Relaxed surfaces of LaAlBr6 (P-1)

Miller indices refer to the conventional cell with roughly a = 9.6 Å, b = 10.4 Å, c = 7.2 Å, alpha = 79.9°, beta = 109.6°, gamma = 75.2°. A slab's termination, or an adsorbate's site, needn't be the most stable one. Unless it was free, the lattice is the bulk crystal's, which may come from another functional.

A (010) slab (4 Al, 24 Br and 4 La atoms), relaxed in r2SCAN:
32
Lattice="7.185 0 0 -3.2054 9.0048 0 0 0 34.4818" pbc="T T F"
Br -1.58 8.32 7.819
Al -2.907 8.208 9.616
Br 2.962 6.275 9.666
Br 5.981 0.99 9.811
Br 2.354 2.835 10.682
Br -1.009 4.527 11.072
Br -1.697 8.282 11.64
La 0.071 2.059 12.415
La 3.588 4.894 12.393
Br 2.147 7.673 13.17
Br 4.663 2.421 13.726
Br 1.301 4.118 14.121
Br 4.861 5.96 15.001
Br 0.689 0.676 15.15
Al 3.356 7.745 15.193
Br 2.026 7.63 16.992
Br 3.456 2.793 17.49
Br 0.813 0.741 19.332
Al 2.125 2.678 19.288
Br 0.62 4.462 19.481
Br 4.181 6.305 20.36
Br 0.819 8.002 20.755
Br 3.334 2.75 21.311
La 1.894 5.529 22.089
La -1.774 8.364 22.066
Br -0.006 2.141 22.842
Br -0.695 5.895 23.409
Br 3.128 7.587 23.799
Br 2.706 0.428 24.671
Br 2.52 4.147 24.816
Al 1.203 2.215 24.865
Br -0.123 2.103 26.663

A (01-1) slab (6 Al, 36 Br and 6 La atoms), relaxed in r2SCAN with the first 32 atoms held:
48
Lattice="9.5583 0 0 0.2509 13.6668 0 0 0 34.2568" pbc="T T F"
Br 1.441 9.141 12.611
La 6.405 3.284 13.218
Br 7.929 5.8 13.318
Br 2.507 13.147 13.305
Br 5.825 0.338 13.957
Br 9.095 2.208 14.029
Br 3.303 3.036 14.064
Al 3.639 0.782 14.671
Al 1.101 8.783 14.795
Br 1.436 6.529 15.402
Br 5.203 7.356 15.438
Br 8.472 9.226 15.509
Br 6.368 3.764 16.148
La 7.893 6.28 16.248
Br 2.484 10.084 16.161
Br 3.299 0.423 16.856
Br 8.339 0.257 17.401
La 3.995 8.066 18.009
Br 9.404 4.262 18.096
Br 5.52 10.583 18.108
Br 3.416 5.12 18.748
Br 6.686 6.99 18.819
Br 0.894 7.818 18.855
Al 1.229 5.564 19.462
Al 8.25 13.565 19.586
Br 8.585 11.311 20.192
Br 2.793 12.138 20.228
Br 5.812 0.341 20.3
Br 3.959 8.546 20.939
Br 9.382 1.2 20.951
La 5.484 11.062 21.038
Br 0.889 5.205 21.646
Br 4.299 4.443 7.765
Al 3.682 4.045 9.873
Br 0.726 13.181 9.911
Br 1.408 4.457 10.291
Br 3.912 1.788 10.513
Br 7.699 2.583 10.679
Br 4.868 5.328 11.43
La 0.891 1.671 11.498
Br 7.02 9.019 22.827
La 1.439 12.676 22.759
Br 4.189 11.764 23.578
Br 7.976 12.558 23.743
Br 0.922 9.889 23.965
Br 1.604 1.166 24.346
Al 8.206 10.302 24.384
Br 7.589 9.903 26.492

A (1-10) slab (4 Al, 24 Br and 4 La atoms), relaxed in r2SCAN with the first 16 atoms held:
32
Lattice="7.185 0 0 1.3782 15.7887 0 0 0 25.0898" pbc="T T F"
Al 2.905 10.706 10.199
Br 4.154 3.554 10.317
La 3.136 14.676 10.662
Br 0.528 1.56 10.754
Br 6.99 6.094 10.864
Br 4.218 9.204 11.419
Br 5.728 15.765 11.48
Br 1.697 12.005 11.753
Br 5.039 12.455 13.337
Br 1.008 8.695 13.609
Br 2.518 15.257 13.671
Br 5.553 2.578 14.226
Br 4.83 7.111 14.336
La 3.6 9.784 14.428
Br 1.204 5.117 14.772
Al 3.831 13.754 14.891
Br 6.673 3.678 7.758
Br 2.919 0.068 8.054
Br 4.369 6.637 8.118
Br 1.56 9.737 8.701
Br 8.111 14.353 8.665
La 5.422 1.188 9.029
Al 5.599 5.178 9.32
Br 4.414 12.253 9.27
Al 6.943 3.494 15.77
Br 2.322 12.207 15.82
La 7.121 7.483 16.061
Br 5.81 10.107 16.425
Br 5.176 14.723 16.388
Br 0.989 2.035 16.972
Br 2.438 8.603 17.036
Br 5.869 4.994 17.332
